Relaxed structures from a DFT study of interstitial C near the interface of SiO2 on the polar faces of 4H-SiC

They can include metastable forms and reference structures, such as a clean host or a free molecule. Learned potentials proposed many of the starting structures, and made any amorphous part.

A periodic cell (C183H16O126Si240, charge +1, net moment 1 μB), relaxed in HSE06:
565
Lattice="10.6704 11.089 0 -11.524 11.089 0 -0.8096 0.6209 25.9901" pbc="T T T"
C 4.058 4.634 0.513
C 3.63 15.724 0.522
C 3.166 7.625 0.638
C 2.734 18.713 0.632
C 0.968 5.301 0.734
C -4.944 6.862 0.713
C 6.153 6.864 0.712
C -2.827 9.032 0.711
C 8.27 9.036 0.711
C -3.562 12.135 0.742
C 7.534 12.138 0.743
C -6.591 12.724 0.657
C 4.504 12.726 0.658
C 0.544 16.391 0.735
C 1.885 2.382 0.772
C -1.084 3.053 0.803
C -1.915 6.068 0.815
C 0.18 8.29 0.815
C -5.795 9.818 0.79
C 5.303 9.819 0.791
C -8.781 10.563 0.771
C 2.315 10.56 0.773
C -0.676 11.204 0.776
C 10.422 11.204 0.779
C 1.458 13.47 0.775
C -1.51 14.144 0.794
C -4.494 14.98 0.787
C 6.603 14.98 0.791
C -2.341 17.159 0.812
C -0.247 19.38 0.816
Si 2.749 5.852 1.182
Si -7.899 13.989 1.245
Si 2.322 16.941 1.193
Si -6.22 8.089 1.345
Si 4.872 8.087 1.343
Si -4.065 10.327 1.285
Si 7.03 10.33 1.286
Si 3.197 13.981 1.254
Si -5.791 16.219 1.304
Si 5.313 16.22 1.314
Si 0.606 3.581 1.399
Si -2.36 4.321 1.404
Si -0.227 6.585 1.448
Si -3.242 7.323 1.361
Si 1.892 8.817 1.357
Si -1.117 9.5 1.388
Si -7.063 11.047 1.374
Si 4.031 11.042 1.374
Si 1.03 11.749 1.396
Si -10.068 11.755 1.396
Si -4.929 13.266 1.362
Si 6.169 13.265 1.365
Si 0.179 14.666 1.399
Si -2.792 15.41 1.4
Si -0.656 17.675 1.45
Si -3.675 18.415 1.356
Si 1.463 19.914 1.358
Si -1.548 20.593 1.392
Si -1.894 12.455 1.51
Si 9.203 12.457 1.512
C 2.749 5.843 3.131
C 2.323 16.933 3.132
C -3.224 7.32 3.24
C -6.223 8.073 3.223
C 4.875 8.073 3.224
C 1.903 8.805 3.241
C -4.065 10.313 3.198
C 7.032 10.314 3.2
C -7.064 11.037 3.248
C 4.033 11.037 3.249
C -4.931 13.241 3.244
C 6.165 13.241 3.246
C -7.905 13.988 3.169
C 3.192 13.988 3.172
C -5.798 16.201 3.201
C 5.299 16.201 3.205
C -3.649 18.409 3.236
C 1.477 19.895 3.239
C 0.618 3.609 3.273
C -2.363 4.357 3.272
C -0.223 6.572 3.298
C -1.1 9.522 3.266
C -10.057 11.758 3.27
C 1.04 11.757 3.27
C -1.923 12.479 3.34
C 9.174 12.478 3.343
C 0.191 14.7 3.27
C -2.79 15.447 3.268
C -0.65 17.661 3.296
C -1.527 20.611 3.267
Si 2.34 4.126 3.829
Si 4.446 6.342 3.829
Si -4.507 8.573 3.842
Si 6.589 8.572 3.841
Si -6.216 14.477 3.849
Si 1.913 15.215 3.831
Si 4.02 17.432 3.833
Si 0.209 1.897 3.93
Si -0.653 4.845 3.9
Si -3.659 5.596 3.863
Si 1.496 7.072 3.858
Si -1.517 7.805 3.895
Si -7.493 9.309 3.873
Si 3.604 9.307 3.872
Si 0.616 10.025 3.888
Si -2.373 10.751 3.906
Si 8.723 10.752 3.908
Si -5.355 11.519 3.869
Si 5.742 11.518 3.87
Si -8.341 12.27 3.864
Si 2.756 12.267 3.866
Si -0.218 12.984 3.929
Si -3.228 13.723 3.897
Si 7.87 13.723 3.899
Si 4.882 14.476 3.853
Si -1.082 15.933 3.9
Si -4.09 16.685 3.859
Si 1.068 18.163 3.859
Si -1.946 18.895 3.895
Si 0.189 21.117 3.888
C 2.343 4.126 5.737
C -3.657 5.596 5.75
C 4.452 6.344 5.73
C -4.51 8.566 5.737
C 6.588 8.566 5.737
C -6.213 14.47 5.746
C 4.884 14.47 5.748
C 1.916 15.215 5.736
C -4.084 16.685 5.747
C 4.025 17.433 5.731
C 1.066 18.163 5.749
C 0.2 1.897 5.8
C -0.656 4.849 5.775
C 1.493 7.073 5.75
C -1.514 7.808 5.774
C -7.491 9.305 5.762
C 3.606 9.305 5.763
C 0.62 10.03 5.778
C -2.375 10.755 5.782
C 8.722 10.755 5.784
C -5.356 11.506 5.757
C 5.741 11.506 5.758
C -8.341 12.262 5.763
C 2.756 12.262 5.763
C -0.227 12.987 5.799
C -3.229 13.722 5.773
C 7.868 13.721 5.775
C -1.083 15.939 5.773
C -1.941 18.896 5.773
C 0.193 21.119 5.778
Si 0.64 3.629 6.385
Si -2.37 4.361 6.377
Si 2.762 5.844 6.386
Si -0.217 6.579 6.374
Si -3.234 7.328 6.365
Si -6.214 8.068 6.374
Si 4.883 8.067 6.373
Si 1.907 8.798 6.393
Si -1.088 9.531 6.402
Si -4.084 10.278 6.399
Si 7.013 10.277 6.399
Si -7.061 11.027 6.394
Si 4.036 11.026 6.394
Si -10.043 11.758 6.407
Si 1.054 11.757 6.407
Si -1.947 12.484 6.389
Si 9.151 12.484 6.39
Si -4.94 13.227 6.38
Si 6.157 13.226 6.382
Si -7.912 13.982 6.39
Si 3.185 13.981 6.391
Si 0.212 14.718 6.384
Si -2.798 15.45 6.375
Si -5.796 16.201 6.362
Si 5.301 16.2 6.364
Si 2.335 16.933 6.386
Si -0.644 17.668 6.374
Si -3.661 18.417 6.364
Si 1.48 19.887 6.393
Si -1.515 20.621 6.402
C -0.212 6.583 8.247
C -3.236 7.334 8.238
C -2.793 15.447 8.25
C -5.798 16.202 8.243
C 5.298 16.202 8.244
C -0.638 17.671 8.246
C -3.663 18.422 8.237
C 0.646 3.629 8.259
C -2.367 4.358 8.252
C 2.759 5.842 8.28
C -6.211 8.065 8.266
C 4.886 8.065 8.265
C -9.19 8.798 8.28
C 1.907 8.797 8.28
C -1.086 9.536 8.283
C -4.084 10.281 8.287
C 7.014 10.28 8.287
C -7.063 11.022 8.287
C 4.034 11.022 8.288
C -10.045 11.76 8.294
C 1.052 11.76 8.293
C -1.947 12.48 8.258
C 9.15 12.481 8.259
C -4.944 13.216 8.259
C 6.153 13.216 8.261
C -7.91 13.975 8.286
C 3.186 13.975 8.286
C 0.218 14.718 8.258
C 2.332 16.931 8.28
C -1.512 20.625 8.283
Si -1.056 3.106 8.85
Si -1.934 6.116 8.825
Si -1.483 14.195 8.849
Si -4.533 14.947 8.835
Si 6.564 14.947 8.836
Si -2.361 17.205 8.824
Si 1.053 5.347 8.912
Si -4.933 6.832 8.889
Si -7.908 7.566 8.917
Si 3.189 7.566 8.917
Si 0.198 8.301 8.902
Si -2.801 9.047 8.903
Si -5.789 9.785 8.922
Si 5.308 9.784 8.922
Si -8.765 10.523 8.917
Si 2.332 10.523 8.916
Si -11.761 11.267 8.909
Si -0.664 11.267 8.908
Si -3.65 12.008 8.916
Si 7.447 12.008 8.916
Si -6.641 12.741 8.941
Si 4.455 12.741 8.941
Si -9.614 13.491 8.926
Si 1.483 13.49 8.926
Si -7.49 15.698 8.918
Si 3.607 15.697 8.919
Si 0.626 16.435 8.912
Si -5.36 17.921 8.888
Si -0.229 19.39 8.902
Si -3.227 20.135 8.902
C -1.043 3.093 10.708
C -1.934 6.121 10.671
C -1.47 14.181 10.707
C -4.541 14.936 10.683
C 6.556 14.936 10.684
C -2.361 17.209 10.67
C 1.053 5.342 10.82
C -4.932 6.83 10.784
C -7.904 7.566 10.821
C 3.194 7.567 10.82
C 0.195 8.294 10.79
C -2.802 9.045 10.795
C -5.789 9.783 10.824
C 5.31 9.783 10.824
C -8.77 10.524 10.803
C 2.328 10.523 10.802
C -11.765 11.274 10.798
C -0.668 11.274 10.797
C -3.646 12.011 10.823
C 7.452 12.012 10.824
C -9.615 13.499 10.83
C 1.481 13.498 10.829
C -7.485 15.697 10.822
C 3.611 15.697 10.823
C 0.625 16.43 10.819
C -5.357 17.919 10.783
C -0.232 19.383 10.789
C -3.227 20.133 10.794
C -6.644 12.738 10.867
C 4.453 12.739 10.868
Si -2.364 4.354 11.089
Si -2.791 15.443 11.088
Si -5.326 5.092 11.387
Si -0.258 6.561 11.396
Si -3.215 7.299 11.386
Si -9.201 8.799 11.417
Si 1.898 8.798 11.417
Si -1.084 9.542 11.392
Si -4.078 10.28 11.437
Si 7.021 10.279 11.435
Si -10.052 11.765 11.407
Si 1.045 11.763 11.406
Si -4.918 13.253 11.448
Si 6.179 13.253 11.448
Si -5.752 16.181 11.386
Si -0.684 17.649 11.394
Si -3.641 18.387 11.384
Si -1.51 20.631 11.392
Si -1.51 1.426 11.451
Si 0.604 3.622 11.457
Si 2.766 5.843 11.453
Si -6.196 8.06 11.462
Si 4.902 8.059 11.462
Si -7.076 10.998 11.479
Si 4.022 10.997 11.478
Si -1.937 12.514 11.451
Si -7.922 13.99 11.499
Si 3.173 13.99 11.499
Si 0.177 14.709 11.456
Si 2.337 16.931 11.452
C -2.358 4.337 12.811
C -2.784 15.425 12.811
C -5.28 5.08 13.267
C -0.285 6.53 13.295
C -3.197 7.268 13.28
C -9.22 8.794 13.29
C 1.879 8.793 13.29
C -1.082 9.556 13.26
C -4.078 10.279 13.324
C 7.023 10.277 13.32
C -10.049 11.766 13.264
C 1.049 11.764 13.263
C -5.705 16.169 13.265
C -0.712 17.618 13.294
C -3.622 18.355 13.279
C -1.507 20.645 13.26
C -1.515 1.452 13.426
C 0.565 3.626 13.41
C 2.786 5.857 13.358
C -6.179 8.054 13.404
C 4.921 8.053 13.403
C -7.079 10.978 13.402
C 4.02 10.978 13.4
C -1.941 12.54 13.425
C -4.903 13.265 13.378
C 6.194 13.265 13.38
C 0.136 14.712 13.41
C 2.356 16.945 13.357
C -7.94 14.009 13.46
C 3.154 14.01 13.462
Si -0.904 4.792 13.841
Si -3.459 5.435 13.787
Si -1.502 7.813 13.842
Si -1.331 15.879 13.84
Si -3.886 16.523 13.785
Si -1.927 18.901 13.839
Si -2.742 2.881 13.87
Si -6.544 6.296 13.916
Si 4.558 6.296 13.92
Si 1.421 7.069 13.893
Si -10.48 10.045 13.88
Si 0.618 10.042 13.877
Si -2.369 10.774 13.922
Si 8.73 10.775 13.922
Si -3.168 13.968 13.868
Si 0.993 18.159 13.89
Si 0.222 1.873 13.991
Si 2.249 4.195 14.04
Si -4.434 8.525 13.955
Si 6.666 8.524 13.955
Si -7.544 9.213 14.029
Si 3.557 9.213 14.029
Si -5.355 11.518 13.96
Si 5.746 11.513 13.954
Si -8.363 12.236 13.959
Si 2.734 12.234 13.959
Si -0.204 12.958 13.989
Si -6.174 14.503 13.956
Si 4.92 14.501 13.955
Si 1.816 15.284 14.041
C -2.379 4.407 15.127
C -2.804 15.493 15.126
H 1.262 7.14 15.341
H 0.836 18.229 15.338
O -6.316 6.159 15.548
O 4.804 6.16 15.549
O -1.561 7.945 15.473
O -10.428 10.212 15.526
O 0.67 10.205 15.522
O -1.98 19.031 15.471
O -4.108 8.564 15.586
O 6.997 8.56 15.586
O -7.779 8.934 15.648
O 3.33 8.938 15.648
O -2.363 10.516 15.553
O 8.738 10.513 15.554
O -5.466 11.533 15.578
O 5.653 11.506 15.572
O -8.574 12.116 15.59
O 2.524 12.113 15.59
O -6.007 14.716 15.588
O 5.079 14.714 15.587
O 0.419 1.655 15.653
O 2.005 4.478 15.659
O -0.003 12.736 15.651
O 1.555 15.575 15.664
Si -2.612 9.006 16.117
Si -3.031 20.092 16.113
H -2.395 4.449 16.211
Si -10 11.634 16.209
Si 1.1 11.622 16.21
H -2.822 15.533 16.211
Si -6.331 16 16.515
Si 4.753 16 16.509
H -0.687 1.742 17.125
Si 2.41 5.132 17.091
O 2.456 6.746 17.084
Si -8.035 8.25 17.107
Si 3.082 8.243 17.105
Si -5.315 11.846 17.137
Si 5.825 11.825 17.126
H -1.138 12.81 17.066
Si 1.973 16.227 17.091
O 1.998 17.841 17.108
O -4.077 12.867 17.316
O 7.047 12.864 17.29
O -7.633 15.661 17.409
O 3.448 15.661 17.402
O -4.835 5.27 17.647
O -2.355 8.961 17.687
O 4.493 12.54 17.722
O -6.64 12.572 17.737
O -5.242 16.357 17.653
O -2.761 20.036 17.684
O -6.585 8.193 17.802
O 4.539 8.198 17.793
O -9.889 11.501 17.815
O 1.216 11.478 17.811
O -5.055 10.418 17.867
O 6.096 10.406 17.869
O -1.506 12.622 17.939
O -1.079 1.547 17.986
O -9.034 9.106 18.057
O 2.081 9.085 18.06
O 1.515 4.591 18.325
Si -2.917 13.227 18.373
Si 8.177 13.274 18.367
O 1.1 15.677 18.355
O -2.375 3.806 18.467
O -2.783 14.849 18.525
Si -5.535 9.076 18.637
Si 5.586 9.072 18.637
O -2.161 6.498 18.706
O -2.56 17.567 18.697
Si -2.719 8.004 18.928
Si -9.621 10.336 18.928
Si 1.478 10.307 18.928
Si -3.129 19.073 18.917
O -4.33 8.079 19.035
O -4.734 19.158 19.043
Si -6.971 13.317 19.14
Si 4.14 13.28 19.113
Si -5.227 5.033 19.237
O 2.555 13.612 19.203
Si -5.637 16.127 19.247
O -8.531 13.699 19.286
O -6.038 14.579 19.429
O 5.009 14.58 19.415
Si -2.405 5.084 19.464
Si -2.819 16.161 19.466
Si 1.472 14.708 19.603
Si 1.888 3.719 19.652
H -6.264 5.944 19.717
O 0.072 10.016 19.66
H -6.672 17.037 19.727
O -0.349 21.123 19.685
O -3.356 12.527 19.766
O 7.691 12.633 19.773
O -6.243 9.551 19.997
O 4.88 9.555 19.994
O -3.881 5.209 20.117
O 2.517 10.65 20.148
O -4.283 16.312 20.128
O 0.533 3.014 20.19
O -8.587 10.663 20.153
O 0.105 14.062 20.178
O -2.066 8.613 20.259
O 4.537 12.244 20.272
O -6.557 12.252 20.274
O -2.447 19.664 20.251
O 0.99 18.28 20.44
O -1.313 4.859 20.625
O -1.689 15.966 20.622
Si -7.038 10.773 20.663
Si 4.061 10.759 20.664
Si -1.007 9.69 20.815
Si -1.485 20.836 20.784
O 2.437 4.665 20.876
O 2.091 15.562 20.899
O 9.169 11.01 21.245
Si -0.961 14.661 21.246
Si -0.514 3.613 21.283
O -1.838 10.989 21.314
Si -2.867 12.237 21.267
Si 8.199 12.313 21.262
C 0.697 17.872 21.491
O -1.561 2.48 21.732
O -2.016 13.561 21.708
O 1.058 6.705 21.766
O -0.248 9.012 22.074
O -0.771 20.212 22.131
Si 1.657 5.253 22.175
O -6.593 10.689 22.22
O 4.51 10.694 22.22
O -4.183 12.018 22.2
O 6.895 12.071 22.204
Si 1.338 16.094 22.209
O 0.41 4.23 22.482
O -0.021 15.275 22.471
Si 0.194 7.636 22.768
Si -0.353 18.872 22.857
Si -5.481 11.527 23.066
Si 5.61 11.546 23.065
O -1.123 6.79 23.224
O -1.539 17.855 23.209
O 2.535 5.499 23.513
O 2.111 16.597 23.502
O -6.297 12.66 23.846
O 4.785 12.674 23.846
O 0.775 18.989 23.974
O -2.268 4.463 24.128
O 1.143 7.925 24.052
O -2.67 15.537 24.111
O -7.405 14.791 24.24
O 3.633 14.786 24.223
O -1.344 2.033 24.336
O -6.027 5.993 24.324
O -7.16 8.178 24.277
O -4.422 8.245 24.3
O 3.931 8.187 24.285
O -8.743 10.113 24.341
O -4.938 10.644 24.291
O 6.167 10.668 24.288
O -1.763 13.118 24.326
O -6.448 17.087 24.325
O -4.852 19.346 24.305
O 2.382 10.119 24.353
O -2.392 10.381 24.354
O -11.103 11.248 24.355
O -0.004 11.244 24.35
O -8.893 12.669 24.379
O 2.187 12.671 24.383
O -2.813 21.465 24.355
Si -1.505 5.878 24.494
Si -1.934 16.942 24.512
Si -7.845 16.266 24.617
Si 3.267 16.262 24.655
Si -5.772 7.515 24.843
Si 5.312 7.519 24.838
Si -8.634 8.578 24.792
Si 2.437 8.564 24.78
Si -3.785 9.676 24.848
Si -7.442 13.297 24.765
Si 3.638 13.29 24.771
Si 7.304 9.687 24.85
Si -9.605 11.334 24.926
Si 1.493 11.317 24.924
Si -1.467 11.625 24.906
Si 9.626 11.635 24.911
Si -2.301 3.125 25.071
Si -2.724 14.198 25.068
O -0.1 5.667 25.314
O -0.509 16.785 25.301
O -2.545 6.763 25.374
O -4.071 13.224 25.354
O 7.019 13.236 25.359
O -2.967 17.846 25.363
H 0.992 3.014 25.669
H -4.839 4.498 25.688
H -0.647 8.864 25.711
H 4.463 10.45 25.689
H -6.627 10.455 25.688
H 0.569 14.092 25.671
H -5.276 15.588 25.683
H -1.088 19.969 25.713
